Relaxed structures from a DFT study of the etch step (*Si)3Si(CH3) + HF(g) + HF(g) → (*Si)2SiF(CH3) + *SiH + HF(g) (HF breaking the Si-Si back bond, with a second HF as the proton's relay) on Si(111), with one CH3 on each top Si atom

They can include metastable forms, forms that only their symmetry keeps from distorting, and reference structures, such as a clean host or a free molecule. Many lattices were held, and may come from another functional. Learned potentials proposed many of the starting structures, and made any amorphous part.

A slab (9 C, 2 F, 38 H and 54 Si atoms), relaxed in r2SCAN+rVV10 with the first 27 atoms held:
103
Lattice="11.531 0 0 -5.7655 9.9861 0 0 0 27.5" pbc="T T F"
H 1.919 1.111 6
H 5.762 1.111 6
H 9.606 1.111 6
H -0.003 4.44 6
H 3.841 4.44 6
H 7.684 4.44 6
H -1.925 7.769 6
H 1.919 7.769 6
H 5.762 7.769 6
Si 1.922 1.11 7.495
Si 5.765 1.11 7.495
Si 9.609 1.11 7.495
Si 0 4.438 7.495
Si 3.844 4.438 7.495
Si 7.687 4.438 7.495
Si -1.922 7.767 7.495
Si 1.922 7.767 7.495
Si 5.766 7.767 7.495
Si 0 0 8.28
Si 3.844 0 8.28
Si 7.687 0 8.28
Si -1.922 3.329 8.28
Si 1.922 3.329 8.28
Si 5.766 3.329 8.28
Si -3.844 6.657 8.28
Si 0 6.657 8.28
Si 3.844 6.657 8.28
Si -0.001 0 10.627
Si 3.842 0 10.627
Si -1.922 3.328 10.628
Si 1.921 3.328 10.627
Si 5.763 3.328 10.627
Si -3.845 6.659 10.628
Si -0.002 6.657 10.628
Si 3.839 6.659 10.626
Si 1.92 9.984 10.627
Si 0 2.218 11.414
Si 3.842 2.218 11.413
Si 7.686 2.217 11.407
Si -1.924 5.547 11.412
Si 1.92 5.547 11.412
Si 5.763 5.549 11.405
Si -3.845 8.878 11.413
Si -0.002 8.875 11.412
Si 3.843 8.877 11.412
Si 0.003 2.216 13.763
Si 3.84 2.217 13.761
Si 7.685 2.208 13.753
Si 1.921 5.547 13.76
Si -1.915 5.551 13.763
Si 5.756 5.552 13.75
Si -3.845 8.881 13.762
Si -0.002 8.874 13.759
Si 3.84 8.876 13.761
Si 5.762 1.105 14.548
Si 3.841 4.436 14.549
Si 7.685 4.437 14.511
Si 5.765 7.769 14.548
Si 1.923 1.11 14.565
Si 9.61 1.109 14.551
Si 0.002 4.433 14.554
Si -1.926 7.77 14.555
Si 1.919 7.764 14.552
C 7.625 4.422 16.432
C 1.928 1.112 16.469
C 5.771 1.094 16.45
C 9.604 1.114 16.456
C -0.005 4.432 16.459
C 3.842 4.44 16.453
C -1.93 7.765 16.46
C 1.921 7.76 16.457
C 5.759 7.773 16.453
H 6.565 4.345 16.702
H 6.37 0.264 16.836
H 8.591 0.986 16.847
H 6.196 2.02 16.846
H 10.003 2.054 16.848
H 8.186 3.563 16.816
H -1.02 4.31 16.847
H 2.826 4.36 16.848
H 4.279 5.361 16.848
H 2.52 6.933 16.846
H -2.946 7.65 16.848
H 4.747 7.645 16.844
H 6.153 8.716 16.842
H 2.523 0.284 16.862
H 10.219 0.303 16.853
H 0.913 1.011 16.863
H 4.764 1.002 16.863
H 2.353 2.036 16.87
H 0.605 3.615 16.854
H 4.403 3.592 16.854
H 8.039 5.341 16.855
H 0.394 5.369 16.855
H -1.323 6.945 16.852
H 6.377 6.965 16.853
H 0.906 7.653 16.85
H -1.528 8.7 16.857
H 2.336 8.69 16.853
H 6.937 3.886 18.357
F 4.245 2.384 19.09
H 5.073 2.808 19.185
F 6.601 3.612 19.188

A slab (9 C, 2 F, 38 H and 54 Si atoms), relaxed in r2SCAN+rVV10 with the first 27 atoms held:
103
Lattice="11.531 0 0 -5.7655 9.9861 0 0 0 27.5" pbc="T T F"
H 1.919 1.111 6
H 5.762 1.111 6
H 9.606 1.111 6
H -0.003 4.44 6
H 3.841 4.44 6
H 7.684 4.44 6
H -1.925 7.769 6
H 1.919 7.769 6
H 5.762 7.769 6
Si 1.922 1.11 7.495
Si 5.765 1.11 7.495
Si 9.609 1.11 7.495
Si 0 4.438 7.495
Si 3.844 4.438 7.495
Si 7.687 4.438 7.495
Si -1.922 7.767 7.495
Si 1.922 7.767 7.495
Si 5.766 7.767 7.495
Si 0 0 8.28
Si 3.844 0 8.28
Si 7.687 0 8.28
Si -1.922 3.329 8.28
Si 1.922 3.329 8.28
Si 5.766 3.329 8.28
Si -3.844 6.657 8.28
Si 0 6.657 8.28
Si 3.844 6.657 8.28
Si 7.695 0.012 10.63
Si 11.52 0.013 10.63
Si -1.924 3.345 10.622
Si 1.928 3.333 10.63
Si 5.756 3.329 10.631
Si 0.027 6.634 10.648
Si 7.657 6.634 10.646
Si 3.842 6.669 10.648
Si -1.926 9.914 10.571
Si 3.84 2.131 11.273
Si -0.003 2.239 11.405
Si 7.69 2.237 11.405
Si -1.924 5.559 11.421
Si -3.857 8.869 11.379
Si 0.008 8.872 11.376
Si 3.843 8.888 11.449
Si 1.961 5.54 11.5
Si 5.725 5.538 11.493
Si 3.846 2.115 13.57
H 3.841 3.616 13.634
Si -0.005 2.287 13.749
Si 7.693 2.286 13.749
Si -3.821 8.956 13.709
Si -0.024 8.952 13.705
Si -1.925 5.596 13.772
Si 3.84 8.933 13.814
Si 1.922 5.636 13.891
Si 5.774 5.651 13.879
Si 1.919 1.18 14.508
Si 5.772 1.177 14.506
Si -1.921 7.828 14.526
Si 9.611 1.182 14.56
Si -0.01 4.491 14.596
Si 7.692 4.489 14.596
Si 1.855 7.895 14.585
Si 5.829 7.9 14.586
Si 3.856 5.035 15.126
F 3.903 3.54 15.887
C 1.924 1.219 16.404
C 5.751 1.276 16.398
C -1.894 7.809 16.424
C 9.644 1.194 16.462
C 7.695 4.443 16.499
C -0.028 4.48 16.496
C 6.084 8.041 16.476
C 1.612 8.106 16.471
H 5.908 2.309 16.709
H 0.685 8.649 16.65
H -4.663 8.77 16.68
H 10.301 0.407 16.84
H 2.637 0.513 16.834
H 6.548 0.677 16.838
H 4.801 0.948 16.826
H 0.933 0.974 16.792
H 10.02 2.145 16.844
H 2.185 2.213 16.767
C 3.827 5.903 16.794
H 3.776 6.983 16.753
H -1.109 7.143 16.787
H -2.845 7.459 16.827
H -1.702 8.803 16.835
H 8.649 1.031 16.881
H 8.258 3.588 16.878
H 0.662 3.734 16.898
H -1.025 4.271 16.89
H 6.675 4.361 16.888
H 8.139 5.351 16.915
H 0.276 5.456 16.883
H 6.396 7.085 16.901
H 2.426 8.673 16.928
H 1.54 7.154 16.995
H 5.189 8.359 17.012
H 2.961 5.535 17.354
H 4.715 5.62 17.367
H 3.976 3.289 17.554
F 3.981 3.169 18.482

A slab (9 C, 2 F, 38 H and 54 Si atoms), relaxed in r2SCAN+rVV10 with the first 27 atoms held:
103
Lattice="11.531 0 0 -5.7655 9.9861 0 0 0 27.5" pbc="T T F"
H 1.919 1.111 6
H 5.762 1.111 6
H 9.606 1.111 6
H -0.003 4.44 6
H 3.841 4.44 6
H 7.684 4.44 6
H -1.925 7.769 6
H 1.919 7.769 6
H 5.762 7.769 6
Si 1.922 1.11 7.495
Si 5.765 1.11 7.495
Si 9.609 1.11 7.495
Si 0 4.438 7.495
Si 3.844 4.438 7.495
Si 7.687 4.438 7.495
Si -1.922 7.767 7.495
Si 1.922 7.767 7.495
Si 5.766 7.767 7.495
Si 0 0 8.28
Si 3.844 0 8.28
Si 7.687 0 8.28
Si -1.922 3.329 8.28
Si 1.922 3.329 8.28
Si 5.766 3.329 8.28
Si -3.844 6.657 8.28
Si 0 6.657 8.28
Si 3.844 6.657 8.28
Si 7.694 0.012 10.629
Si 11.518 0.014 10.63
Si -1.924 3.346 10.622
Si 1.927 3.334 10.63
Si 5.756 3.329 10.631
Si 0.027 6.635 10.648
Si 7.657 6.635 10.646
Si 3.842 6.669 10.648
Si -1.926 9.914 10.572
Si 3.84 2.132 11.273
Si -0.004 2.24 11.404
Si 7.69 2.237 11.405
Si -1.924 5.559 11.421
Si -3.858 8.87 11.379
Si 0.008 8.872 11.376
Si 3.842 8.888 11.449
Si 1.961 5.54 11.5
Si 5.725 5.538 11.494
Si 3.846 2.114 13.57
H 3.842 3.617 13.636
Si -0.007 2.286 13.748
Si 7.692 2.285 13.749
Si -0.026 8.95 13.705
Si -3.822 8.957 13.709
Si -1.924 5.595 13.771
Si 3.837 8.932 13.814
Si 1.923 5.634 13.892
Si 5.775 5.65 13.88
Si 1.918 1.182 14.508
Si 5.771 1.175 14.506
Si -1.924 7.827 14.526
Si 9.61 1.181 14.56
Si -0.009 4.491 14.595
Si 7.693 4.488 14.596
Si 1.854 7.892 14.585
Si 5.826 7.901 14.586
Si 3.859 5.031 15.128
F 3.914 3.535 15.889
C 1.92 1.228 16.404
C 5.752 1.27 16.397
C -1.904 7.81 16.424
C 9.641 1.201 16.463
C 7.696 4.447 16.499
C -0.026 4.49 16.496
C 1.611 8.101 16.472
C 6.07 8.055 16.476
H 5.946 2.296 16.713
H 0.663 8.604 16.654
H -4.695 8.802 16.679
H 10.284 0.406 16.848
H 2.622 0.513 16.839
H 6.526 0.641 16.836
H 0.924 0.999 16.79
H 4.791 0.975 16.822
H 10.033 2.149 16.838
H 2.195 2.219 16.763
C 3.836 5.897 16.798
H 3.772 6.977 16.758
H -1.138 7.126 16.794
H -2.865 7.484 16.822
H -1.692 8.801 16.834
H 8.643 1.059 16.881
H 8.281 3.609 16.883
H 0.655 3.737 16.902
H -1.025 4.297 16.892
H 6.678 4.341 16.887
H 8.116 5.368 16.91
H 0.294 5.464 16.873
H 6.401 7.108 16.907
H 2.403 8.707 16.919
H 1.585 7.151 17.002
H 5.166 8.355 17.006
H 2.979 5.519 17.366
H 4.732 5.625 17.362
H 3.999 3.283 17.546
F 4.016 3.16 18.474

A slab (9 C, 2 F, 38 H and 54 Si atoms), relaxed in r2SCAN+rVV10 with the first 27 atoms held:
103
Lattice="11.531 0 0 -5.7655 9.9861 0 0 0 27.5" pbc="T T F"
H 1.919 1.111 6
H 5.762 1.111 6
H 9.606 1.111 6
H -0.003 4.44 6
H 3.841 4.44 6
H 7.684 4.44 6
H -1.925 7.769 6
H 1.919 7.769 6
H 5.762 7.769 6
Si 1.922 1.11 7.495
Si 5.765 1.11 7.495
Si 9.609 1.11 7.495
Si 0 4.438 7.495
Si 3.844 4.438 7.495
Si 7.687 4.438 7.495
Si -1.922 7.767 7.495
Si 1.922 7.767 7.495
Si 5.766 7.767 7.495
Si 0 0 8.28
Si 3.844 0 8.28
Si 7.687 0 8.28
Si -1.922 3.329 8.28
Si 1.922 3.329 8.28
Si 5.766 3.329 8.28
Si -3.844 6.657 8.28
Si 0 6.657 8.28
Si 3.844 6.657 8.28
Si 7.695 0.011 10.629
Si 11.519 0.013 10.63
Si -1.924 3.345 10.622
Si 1.927 3.332 10.63
Si 5.756 3.328 10.631
Si 0.028 6.634 10.648
Si 7.657 6.634 10.646
Si 3.842 6.669 10.648
Si -1.926 9.913 10.572
Si 3.84 2.13 11.273
Si -0.004 2.239 11.405
Si 7.69 2.236 11.405
Si -1.924 5.559 11.421
Si -3.857 8.869 11.38
Si 0.009 8.87 11.376
Si 3.843 8.887 11.449
Si 1.962 5.539 11.5
Si 5.725 5.538 11.494
Si 3.847 2.112 13.571
H 3.848 3.614 13.635
Si -0.006 2.284 13.749
Si 7.694 2.284 13.749
Si -0.023 8.948 13.704
Si -3.82 8.956 13.71
Si -1.924 5.594 13.77
Si 3.839 8.93 13.814
Si 1.924 5.632 13.892
Si 5.775 5.649 13.88
Si 1.919 1.18 14.51
Si 5.773 1.174 14.505
Si -1.921 7.826 14.525
Si 9.611 1.179 14.56
Si -0.01 4.489 14.594
Si 7.693 4.487 14.597
Si 1.856 7.89 14.585
Si 5.829 7.898 14.586
Si 3.858 5.03 15.13
F 3.908 3.534 15.888
C 1.918 1.226 16.407
C 5.752 1.266 16.396
C -1.901 7.807 16.423
C 9.645 1.192 16.463
C 7.692 4.44 16.5
C -0.031 4.49 16.494
C 6.08 8.042 16.476
C 1.614 8.097 16.472
H 5.92 2.296 16.712
H 0.677 8.621 16.653
H -4.674 8.778 16.68
H 10.296 0.401 16.843
H 2.633 0.524 16.843
H 6.542 0.656 16.834
H 4.798 0.947 16.821
H 0.926 0.98 16.792
H 10.028 2.142 16.842
H 2.176 2.222 16.765
C 3.833 5.894 16.8
H 3.775 6.974 16.765
H -1.117 7.142 16.791
H -2.853 7.456 16.822
H -1.712 8.802 16.835
H 8.649 1.038 16.882
H 8.254 3.585 16.882
H 0.677 3.765 16.903
H -1.024 4.259 16.889
H 6.672 4.356 16.885
H 8.134 5.348 16.918
H 0.248 5.477 16.871
H 6.4 7.089 16.901
H 2.418 8.683 16.925
H 1.564 7.145 16.997
H 5.182 8.352 17.011
H 2.972 5.519 17.363
H 4.725 5.614 17.367
H 4.031 3.281 17.557
F 4.078 3.163 18.484

A slab (9 C, 2 F, 38 H and 54 Si atoms), relaxed in r2SCAN+rVV10 with the first 27 atoms held:
103
Lattice="11.531 0 0 -5.7655 9.9861 0 0 0 27.5" pbc="T T F"
H 1.919 1.111 6
H 5.762 1.111 6
H 9.606 1.111 6
H -0.003 4.44 6
H 3.841 4.44 6
H 7.684 4.44 6
H -1.925 7.769 6
H 1.919 7.769 6
H 5.762 7.769 6
Si 1.922 1.11 7.495
Si 5.765 1.11 7.495
Si 9.609 1.11 7.495
Si 0 4.438 7.495
Si 3.844 4.438 7.495
Si 7.687 4.438 7.495
Si -1.922 7.767 7.495
Si 1.922 7.767 7.495
Si 5.766 7.767 7.495
Si 0 0 8.28
Si 3.844 0 8.28
Si 7.687 0 8.28
Si -1.922 3.329 8.28
Si 1.922 3.329 8.28
Si 5.766 3.329 8.28
Si -3.844 6.657 8.28
Si 0 6.657 8.28
Si 3.844 6.657 8.28
Si 1.921 3.327 10.628
Si 5.763 3.328 10.627
Si 9.609 3.327 10.628
Si 0.001 6.656 10.628
Si 3.84 6.658 10.627
Si 7.686 6.657 10.627
Si -1.922 9.984 10.627
Si 1.92 9.984 10.627
Si 5.764 9.985 10.626
Si 0 2.216 11.412
Si 3.843 2.216 11.411
Si 7.686 2.217 11.409
Si -1.922 5.546 11.409
Si 1.922 5.545 11.414
Si 5.762 5.548 11.408
Si -3.844 8.875 11.41
Si 0 8.874 11.414
Si 3.843 8.876 11.414
Si -0.001 2.213 13.76
Si 3.842 2.212 13.759
Si 7.685 2.203 13.757
Si -1.915 5.546 13.757
Si 1.923 5.543 13.763
Si 5.755 5.549 13.755
Si -3.845 8.872 13.757
Si 0.003 8.866 13.764
Si 3.84 8.871 13.763
Si 7.685 4.432 14.51
Si 1.921 1.103 14.552
Si 5.761 1.099 14.552
Si 9.61 1.104 14.553
Si 0.003 4.43 14.551
Si 3.842 4.428 14.554
Si -1.924 7.763 14.552
Si 1.924 7.758 14.564
Si 5.765 7.766 14.551
C 7.648 4.448 16.431
C 1.922 1.103 16.456
C 5.762 1.096 16.457
C 9.601 1.119 16.458
C -0.002 4.431 16.456
C 3.843 4.424 16.457
C -1.924 7.756 16.458
C 1.931 7.762 16.467
C 5.772 7.776 16.453
H 6.601 4.331 16.736
H 2.523 0.28 16.85
H 6.369 0.276 16.849
H 0.908 0.994 16.85
H 4.748 0.981 16.849
H 8.585 1.009 16.846
H 2.334 2.037 16.847
H 10.01 2.057 16.843
H -1.017 4.322 16.848
H 0.411 5.364 16.85
H 8.046 5.407 16.782
H -1.326 6.928 16.848
H 6.409 6.981 16.847
H 6.158 8.724 16.837
H 10.202 0.302 16.864
H 6.167 2.031 16.854
H 0.598 3.608 16.851
H 4.443 3.598 16.851
H 8.242 3.634 16.853
H 2.83 4.309 16.851
H 4.241 5.358 16.863
H 2.547 6.953 16.87
H 0.919 7.641 16.864
H 4.773 7.628 16.869
H -2.938 7.658 16.853
H -1.504 8.684 16.852
H 2.331 8.703 16.854
H 7.093 4.927 18.384
F 6.809 5.189 19.239
F 4.446 6.379 19.189
H 5.281 5.965 19.268

A slab (9 C, 2 F, 38 H and 54 Si atoms), relaxed in r2SCAN+rVV10 with the first 27 atoms held:
103
Lattice="11.531 0 0 -5.7655 9.9861 0 0 0 27.5" pbc="T T F"
H 1.919 1.111 6
H 5.762 1.111 6
H 9.606 1.111 6
H -0.003 4.44 6
H 3.841 4.44 6
H 7.684 4.44 6
H -1.925 7.769 6
H 1.919 7.769 6
H 5.762 7.769 6
Si 1.922 1.11 7.495
Si 5.765 1.11 7.495
Si 9.609 1.11 7.495
Si 0 4.438 7.495
Si 3.844 4.438 7.495
Si 7.687 4.438 7.495
Si -1.922 7.767 7.495
Si 1.922 7.767 7.495
Si 5.766 7.767 7.495
Si 0 0 8.28
Si 3.844 0 8.28
Si 7.687 0 8.28
Si -1.922 3.329 8.28
Si 1.922 3.329 8.28
Si 5.766 3.329 8.28
Si -3.844 6.657 8.28
Si 0 6.657 8.28
Si 3.844 6.657 8.28
Si 1.921 3.328 10.627
Si 5.767 3.328 10.627
Si 9.607 3.328 10.627
Si -0.003 6.655 10.627
Si 3.843 6.655 10.628
Si 7.686 6.655 10.627
Si -1.922 9.984 10.627
Si 1.921 9.984 10.628
Si 5.763 9.984 10.627
Si -0.002 2.217 11.408
Si 3.845 2.218 11.406
Si 7.687 2.216 11.413
Si -1.924 5.545 11.415
Si 1.921 5.547 11.41
Si 5.765 5.546 11.414
Si -3.845 8.874 11.41
Si -0.001 8.873 11.41
Si 3.843 8.873 11.412
Si -0.014 2.219 13.756
Si 3.848 2.217 13.752
Si 7.684 2.217 13.762
Si -1.931 5.541 13.764
Si 1.919 5.543 13.757
Si 5.763 5.539 13.764
Si -3.849 8.859 13.759
Si -0.003 8.87 13.758
Si 3.84 8.871 13.761
Si 1.917 1.103 14.509
Si 5.765 1.101 14.547
Si 9.603 1.101 14.554
Si -0.003 4.437 14.55
Si 3.838 4.434 14.55
Si 7.682 4.431 14.565
Si -1.922 7.76 14.554
Si 1.919 7.76 14.551
Si 5.758 7.757 14.555
C 1.951 1.139 16.428
C 5.775 1.094 16.449
C 9.62 1.104 16.459
C -0.004 4.44 16.456
C 3.841 4.437 16.452
C 7.686 4.426 16.469
C -1.925 7.766 16.46
C 1.921 7.761 16.455
C 5.766 7.762 16.461
H 2.351 2.117 16.72
H 2.599 0.332 16.787
H 6.403 0.286 16.834
H 10.223 0.278 16.845
H 4.769 0.942 16.846
H 10.037 2.037 16.846
H -1.018 4.328 16.848
H 0.405 5.376 16.846
H 4.245 5.373 16.845
H 2.521 6.936 16.848
H 0.907 7.655 16.849
H 2.335 8.693 16.847
H 6.19 8.692 16.85
H 0.953 1.015 16.857
H 8.61 0.999 16.864
H 6.15 2.034 16.86
H 0.601 3.622 16.855
H 4.459 3.631 16.854
H 8.306 3.614 16.856
H 2.829 4.324 16.852
H 6.68 4.293 16.876
H 8.084 5.366 16.861
H -1.334 6.936 16.856
H 6.357 6.932 16.856
H -2.941 7.668 16.852
H 4.752 7.668 16.857
H -1.498 8.693 16.853
H 2.741 1.454 18.34
F 5.348 3.073 19.114
F 3.153 1.59 19.172
H 4.583 2.541 19.183

A slab (9 C, 2 F, 38 H and 54 Si atoms), relaxed in r2SCAN+rVV10 with the first 27 atoms held:
103
Lattice="11.531 0 0 -5.7655 9.9861 0 0 0 27.5" pbc="T T F"
H 1.919 1.111 6
H 5.762 1.111 6
H 9.606 1.111 6
H -0.003 4.44 6
H 3.841 4.44 6
H 7.684 4.44 6
H -1.925 7.769 6
H 1.919 7.769 6
H 5.762 7.769 6
Si 1.922 1.11 7.495
Si 5.765 1.11 7.495
Si 9.609 1.11 7.495
Si 0 4.438 7.495
Si 3.844 4.438 7.495
Si 7.687 4.438 7.495
Si -1.922 7.767 7.495
Si 1.922 7.767 7.495
Si 5.766 7.767 7.495
Si 0 0 8.28
Si 3.844 0 8.28
Si 7.687 0 8.28
Si -1.922 3.329 8.28
Si 1.922 3.329 8.28
Si 5.766 3.329 8.28
Si -3.844 6.657 8.28
Si 0 6.657 8.28
Si 3.844 6.657 8.28
Si 0.004 0.001 10.627
Si 7.684 0.002 10.627
Si 1.919 3.334 10.628
Si 5.755 3.328 10.627
Si 9.607 3.325 10.627
Si 0.005 6.66 10.627
Si 3.846 6.666 10.626
Si 7.689 6.652 10.627
Si -1.925 9.983 10.628
Si 0 2.22 11.412
Si 3.834 2.215 11.413
Si 7.679 2.222 11.406
Si -1.914 5.544 11.404
Si 5.763 5.548 11.407
Si 1.93 5.554 11.414
Si -3.844 8.868 11.413
Si -0.001 8.878 11.415
Si 3.845 8.886 11.412
Si -1.909 5.55 13.75
Si 0 2.218 13.762
Si 3.835 2.218 13.76
Si 7.682 2.218 13.753
Si 1.931 5.553 13.763
Si 5.753 5.554 13.754
Si -3.849 8.868 13.762
Si 0.001 8.878 13.764
Si 3.841 8.881 13.761
Si 1.913 1.095 14.55
Si 5.754 1.113 14.548
Si 9.603 1.122 14.548
Si 0.017 4.439 14.546
Si 7.689 4.448 14.506
Si -1.919 7.762 14.547
Si 3.846 4.43 14.56
Si 1.925 7.776 14.556
Si 5.756 7.767 14.559
C 1.832 0.963 16.444
C 5.665 1.117 16.447
C 9.534 1.253 16.446
C 0.172 4.456 16.443
C 7.721 4.484 16.426
C -1.883 7.662 16.447
C 3.883 4.373 16.463
C 5.692 7.748 16.461
C 1.969 7.868 16.454
H 0.851 0.58 16.737
H 0.977 3.781 16.744
H 2.578 0.258 16.819
H 4.694 0.731 16.768
H 8.521 1.078 16.815
H 9.827 2.261 16.751
H 3.399 3.466 16.832
H 7.215 3.6 16.824
H 4.907 4.374 16.842
H 8.767 4.49 16.753
H 7.218 5.388 16.785
H 0.44 5.453 16.801
H -1.136 6.932 16.767
H 5.148 6.878 16.834
H -2.847 7.335 16.843
H 5.183 8.635 16.843
H 2.239 8.88 16.767
H 6.436 0.492 16.903
H 5.749 2.128 16.851
H 3.374 5.226 16.916
H 2.719 7.193 16.872
H 1.002 7.629 16.902
H 6.689 7.73 16.908
H -1.632 8.618 16.91
H 10.202 0.553 16.951
H 1.981 1.917 16.953
H -0.732 4.139 16.966
H 7.917 4.48 18.453
F 5.456 5.696 19.135
F 7.802 4.576 19.38
H 6.269 5.318 19.403

A slab (9 C, 2 F, 38 H and 54 Si atoms), relaxed in r2SCAN+rVV10 with the first 27 atoms held:
103
Lattice="11.531 0 0 -5.7655 9.9861 0 0 0 27.5" pbc="T T F"
H 1.919 1.111 6
H 5.762 1.111 6
H 9.606 1.111 6
H -0.003 4.44 6
H 3.841 4.44 6
H 7.684 4.44 6
H -1.925 7.769 6
H 1.919 7.769 6
H 5.762 7.769 6
Si 1.922 1.11 7.495
Si 5.765 1.11 7.495
Si 9.609 1.11 7.495
Si 0 4.438 7.495
Si 3.844 4.438 7.495
Si 7.687 4.438 7.495
Si -1.922 7.767 7.495
Si 1.922 7.767 7.495
Si 5.766 7.767 7.495
Si 0 0 8.28
Si 3.844 0 8.28
Si 7.687 0 8.28
Si -1.922 3.329 8.28
Si 1.922 3.329 8.28
Si 5.766 3.329 8.28
Si -3.844 6.657 8.28
Si 0 6.657 8.28
Si 3.844 6.657 8.28
Si -0.001 0.002 10.627
Si 3.842 0.002 10.627
Si 7.687 0.001 10.628
Si -1.921 3.33 10.628
Si 1.919 3.332 10.627
Si 5.765 3.332 10.627
Si -3.843 6.658 10.627
Si -0.001 6.657 10.627
Si 3.843 6.659 10.628
Si -0.001 2.22 11.414
Si 3.842 2.222 11.406
Si 7.687 2.221 11.41
Si -1.922 5.548 11.415
Si 1.922 5.55 11.414
Si 5.766 5.55 11.411
Si -3.844 8.877 11.411
Si 0 8.877 11.408
Si 3.844 8.878 11.412
Si 0.002 2.223 13.764
Si 3.836 2.226 13.753
Si 7.697 2.226 13.759
Si -1.918 5.545 13.764
Si 1.919 5.548 13.762
Si 5.766 5.551 13.758
Si -3.844 8.877 13.758
Si 0.001 8.869 13.756
Si 3.845 8.878 13.761
Si 5.766 1.11 14.511
Si 3.844 4.444 14.549
Si -1.924 7.766 14.549
Si 1.922 1.107 14.55
Si 9.614 1.11 14.553
Si 0.003 4.438 14.566
Si 7.687 4.444 14.553
Si 1.925 7.767 14.553
Si 5.767 7.769 14.552
C 5.723 1.123 16.431
C 3.849 4.456 16.449
C 1.923 1.109 16.453
C 9.609 1.116 16.459
C 0.007 4.446 16.47
C 7.687 4.441 16.459
C -1.925 7.767 16.455
C 1.913 7.781 16.458
C 5.766 7.773 16.456
H 4.676 0.991 16.728
H 2.528 0.289 16.85
H 0.91 0.989 16.848
H 6.109 2.085 16.789
H 4.497 3.669 16.844
H 4.223 5.409 16.833
H -1.321 6.945 16.848
H -2.939 7.655 16.845
H 0.896 7.673 16.844
H 4.752 7.663 16.848
H 2.324 8.718 16.845
H 6.176 8.708 16.846
H 6.323 0.316 16.857
H 10.207 0.291 16.855
H 8.594 1.009 16.85
H 2.312 2.048 16.855
H 10.025 2.048 16.851
H 0.619 3.638 16.878
H 8.283 3.613 16.852
H -1.007 4.33 16.863
H 2.852 4.297 16.864
H 6.672 4.345 16.854
H 0.408 5.387 16.856
H 8.108 5.37 16.852
H 2.511 6.961 16.863
H 6.369 6.952 16.851
H -1.517 8.7 16.852
H 5.044 1.667 18.362
F 2.356 3.142 19.148
F 4.73 1.952 19.199
H 3.193 2.732 19.216

A slab (9 C, 1 F, 37 H and 54 Si atoms), relaxed in r2SCAN+rVV10 with the first 27 atoms held:
101
Lattice="11.531 0 0 -5.7655 9.9861 0 0 0 27.5" pbc="T T F"
H 1.919 1.111 6
H 5.762 1.111 6
H 9.606 1.111 6
H -0.003 4.44 6
H 3.841 4.44 6
H 7.684 4.44 6
H -1.925 7.769 6
H 1.919 7.769 6
H 5.762 7.769 6
Si 1.922 1.11 7.495
Si 5.765 1.11 7.495
Si 9.609 1.11 7.495
Si 0 4.438 7.495
Si 3.844 4.438 7.495
Si 7.687 4.438 7.495
Si -1.922 7.767 7.495
Si 1.922 7.767 7.495
Si 5.766 7.767 7.495
Si 0 0 8.28
Si 3.844 0 8.28
Si 7.687 0 8.28
Si -1.922 3.329 8.28
Si 1.922 3.329 8.28
Si 5.766 3.329 8.28
Si -3.844 6.657 8.28
Si 0 6.657 8.28
Si 3.844 6.657 8.28
Si 3.839 0.026 10.637
Si 7.696 0.003 10.629
Si 1.925 3.332 10.632
Si 5.774 3.323 10.642
Si 9.608 3.317 10.629
Si 7.665 6.648 10.639
Si -0.039 6.679 10.589
Si 3.847 6.652 10.632
Si -5.756 9.982 10.621
Si 1.875 5.578 11.328
Si 0.007 2.212 11.404
Si 7.693 2.213 11.448
Si -1.926 5.542 11.385
Si -3.837 8.873 11.409
Si -0.001 8.884 11.382
Si 3.857 8.872 11.403
Si 3.853 2.246 11.468
Si 5.751 5.525 11.471
Si 1.816 5.612 13.648
Si 0.036 2.187 13.748
Si -1.866 5.535 13.719
Si 0.034 8.838 13.715
Si 3.891 8.861 13.746
Si 3.901 2.154 13.837
Si 7.711 2.205 13.81
Si 5.848 5.524 13.842
Si -3.817 8.858 13.753
H 3.113 4.876 13.87
Si 0.023 4.4 14.528
Si -1.886 7.745 14.523
Si 1.961 7.777 14.524
Si 5.818 1.008 14.591
Si 1.948 1.08 14.571
Si 9.646 1.086 14.553
Si 7.805 4.441 14.591
Si 5.805 7.755 14.573
Si 4.409 4.107 15.074
F 5.534 3.444 16.095
H 2.434 5.226 16.277
C 0.021 4.368 16.426
C -1.926 7.757 16.422
C 1.96 7.862 16.42
C 5.771 0.806 16.489
C 1.907 1.083 16.475
C 9.657 1.053 16.458
C 8.001 4.534 16.489
C 3.381 4.755 16.509
C 5.827 7.79 16.477
H 2.123 8.895 16.731
H 10.246 0.213 16.834
H 8.642 0.948 16.848
H 0.776 3.674 16.801
H -0.952 4.04 16.793
H -2.712 5.199 16.764
H -1.191 7.066 16.845
H -2.911 7.46 16.787
H 1.011 7.528 16.846
H -1.709 8.753 16.81
H 0.206 9.763 16.783
H 2.487 0.253 16.884
H 0.884 1 16.85
H 4.786 1.088 16.869
H 2.331 2.011 16.866
H 10.079 1.973 16.869
H 8.209 3.541 16.897
H 0.228 5.351 16.857
H 6.435 6.97 16.868
H 2.755 7.256 16.853
H 4.821 7.686 16.887
H 6.249 8.725 16.851
H 6.492 1.463 16.975
H 7.087 4.885 16.966
H 4.012 5.47 17.049
H 3.206 3.924 17.198
